Relaxed structures: P63/mmc Mg(10-10) on P63/mmc NiSb(10-10)

5 cells of Mg(10-10) on 4 of NiSb(10-10), with [0001] along [0001]; the film is strained by −0.3% and −2.6% in the plane and +0.9% along its normal. The learned potential PET-MAD placed the film on the substrate, for up to three pairs of terminations. DFT then relaxed up to 6 Å on each side of the interface, with the rest of the substrate held and the rest of the film rigid, and the same atoms of each slab alone.

The interface (Mg50Ni32Sb32), relaxed in r2SCAN+rVV10:
114
Lattice="0 5.1015 0 -15.6593 0 0 0 0 40.32" pbc="T T F"
Sb -11.743 1.274 7.327
Sb -7.829 1.274 7.327
Sb -3.914 1.274 7.327
Sb 0.001 1.274 7.327
Ni -13.703 0.03 8.488
Ni -9.788 0.03 8.488
Ni -5.874 0.03 8.488
Ni -1.959 0.03 8.488
Ni -13.702 2.518 8.486
Ni -9.787 2.518 8.486
Ni -5.872 2.518 8.486
Ni -1.957 2.518 8.486
Sb -11.745 3.825 9.411
Sb -7.83 3.825 9.411
Sb -3.916 3.825 9.411
Sb -0.001 3.825 9.411
Sb -13.702 1.275 10.687
Sb -9.787 1.275 10.687
Sb -5.872 1.275 10.687
Sb -1.958 1.275 10.687
Ni -11.744 2.559 11.761
Ni -7.829 2.559 11.761
Ni -3.914 2.559 11.761
Ni 0 2.559 11.761
Ni -11.745 5.094 11.76
Ni -7.83 5.094 11.76
Ni -3.915 5.094 11.76
Ni -0.001 5.094 11.76
Sb -13.702 3.826 12.881
Sb -9.787 3.826 12.881
Sb -5.872 3.826 12.881
Sb -1.957 3.826 12.881
Sb -11.745 1.275 14.011
Sb -7.83 1.275 14.011
Sb -3.915 1.275 14.011
Sb 0 1.275 14.011
Ni -13.707 2.555 15.127
Ni -9.781 2.555 15.127
Ni -5.862 2.557 15.146
Ni -1.968 2.557 15.146
Ni -13.707 5.098 15.126
Ni -9.781 5.097 15.127
Ni -5.863 5.096 15.146
Ni -1.968 5.096 15.146
Sb -11.744 3.826 16.226
Sb -7.83 3.826 16.26
Sb -3.915 3.826 16.322
Sb -0.001 3.826 16.257
Sb -13.705 1.276 17.386
Sb -9.784 1.276 17.387
Sb -5.862 1.276 17.406
Sb -1.97 1.276 17.406
Ni -11.745 0.003 18.443
Ni -11.745 2.549 18.443
Ni -15.651 0.01 18.49
Ni -7.839 0.011 18.497
Ni -15.651 2.542 18.49
Ni -7.839 2.541 18.497
Ni -3.916 0.02 18.607
Ni -3.915 2.532 18.606
Sb -13.686 3.827 19.593
Sb -9.806 3.826 19.596
Sb -5.91 3.827 19.613
Sb -1.919 3.827 19.614
Mg -14.977 1.277 20.838
Mg -11.768 1.277 20.833
Mg -8.559 1.276 20.838
Mg -5.437 1.276 20.838
Mg -2.445 1.276 20.841
Mg -3.939 3.827 22.003
Mg -7.1 3.828 22.219
Mg -0.787 3.828 22.237
Mg -13.332 3.827 22.355
Mg -10.218 3.829 22.351
Mg -7.069 1.278 23.846
Mg -3.935 1.277 23.772
Mg -13.327 1.277 23.905
Mg -10.199 1.278 23.904
Mg -0.799 1.278 23.853
Mg -8.601 3.828 24.947
Mg -5.478 3.828 24.894
Mg -2.4 3.828 24.899
Mg -14.932 3.828 24.952
Mg -11.766 3.828 24.971
Mg -14.897 1.278 26.764
Mg -11.765 1.278 26.764
Mg -8.633 1.278 26.764
Mg -5.501 1.278 26.764
Mg -2.369 1.278 26.764
Mg -13.331 3.828 27.679
Mg -10.199 3.828 27.679
Mg -7.067 3.828 27.679
Mg -3.935 3.828 27.679
Mg -0.804 3.828 27.679
Mg -13.333 1.278 29.529
Mg -10.201 1.278 29.529
Mg -7.07 1.278 29.529
Mg -3.938 1.278 29.529
Mg -0.806 1.278 29.529
Mg -14.9 3.827 30.411
Mg -11.768 3.827 30.411
Mg -8.637 3.827 30.411
Mg -5.505 3.827 30.411
Mg -2.373 3.827 30.411
Mg -14.902 1.276 32.315
Mg -11.77 1.276 32.315
Mg -8.639 1.276 32.315
Mg -5.507 1.276 32.315
Mg -2.375 1.276 32.315
Mg -13.336 3.827 33.129
Mg -10.204 3.827 33.129
Mg -7.072 3.827 33.129
Mg -3.941 3.827 33.129
Mg -0.809 3.827 33.129

The strained slab of P63/mmc Mg(10-10) alone (Mg50), relaxed in r2SCAN+rVV10:
50
Lattice="0 5.1015 0 -15.6593 0 0 0 0 25.6" pbc="T T F"
Mg -14.899 1.28 6.861
Mg -11.767 1.28 6.861
Mg -8.635 1.28 6.861
Mg -5.503 1.28 6.861
Mg -2.371 1.28 6.861
Mg -13.333 3.831 7.644
Mg -10.201 3.831 7.644
Mg -7.069 3.831 7.644
Mg -3.937 3.831 7.644
Mg -0.805 3.831 7.644
Mg -13.332 1.28 9.585
Mg -10.2 1.28 9.585
Mg -7.069 1.28 9.585
Mg -3.937 1.28 9.585
Mg -0.805 1.28 9.585
Mg -14.898 3.831 10.456
Mg -11.766 3.831 10.456
Mg -8.634 3.831 10.456
Mg -5.503 3.831 10.456
Mg -2.371 3.831 10.456
Mg -14.898 1.28 12.342
Mg -11.766 1.28 12.342
Mg -8.634 1.28 12.342
Mg -5.502 1.28 12.342
Mg -2.37 1.28 12.342
Mg -13.332 3.831 13.257
Mg -10.2 3.831 13.257
Mg -7.068 3.831 13.257
Mg -3.936 3.831 13.257
Mg -0.805 3.831 13.257
Mg -13.334 1.281 15.106
Mg -10.202 1.281 15.106
Mg -7.071 1.281 15.106
Mg -3.939 1.281 15.106
Mg -0.807 1.281 15.106
Mg -14.901 3.83 15.988
Mg -11.769 3.83 15.988
Mg -8.637 3.83 15.988
Mg -5.506 3.83 15.988
Mg -2.374 3.83 15.988
Mg -14.903 1.279 17.892
Mg -11.771 1.279 17.892
Mg -8.639 1.279 17.892
Mg -5.508 1.279 17.892
Mg -2.376 1.279 17.892
Mg -13.337 3.83 18.706
Mg -10.205 3.83 18.706
Mg -7.074 3.83 18.706
Mg -3.942 3.83 18.706
Mg -0.81 3.83 18.706
